Relaxed structures: bilayer FeBr3

The layers stand free in vacuum.

One layer alone (6 Br and 2 Fe atoms), relaxed in r2SCAN+rVV10:
8
Lattice="6.4136 0 0 -3.2068 5.5543 0 0 0 25.92" pbc="T T F"
Br 2.071 0.115 14.574
Br 5.278 1.736 14.574
Br 2.271 3.703 14.574
Fe 0 0 16.039
Fe 3.207 1.851 16.044
Br 4.344 0.118 17.511
Br 1.137 1.733 17.511
Br 4.139 3.703 17.511
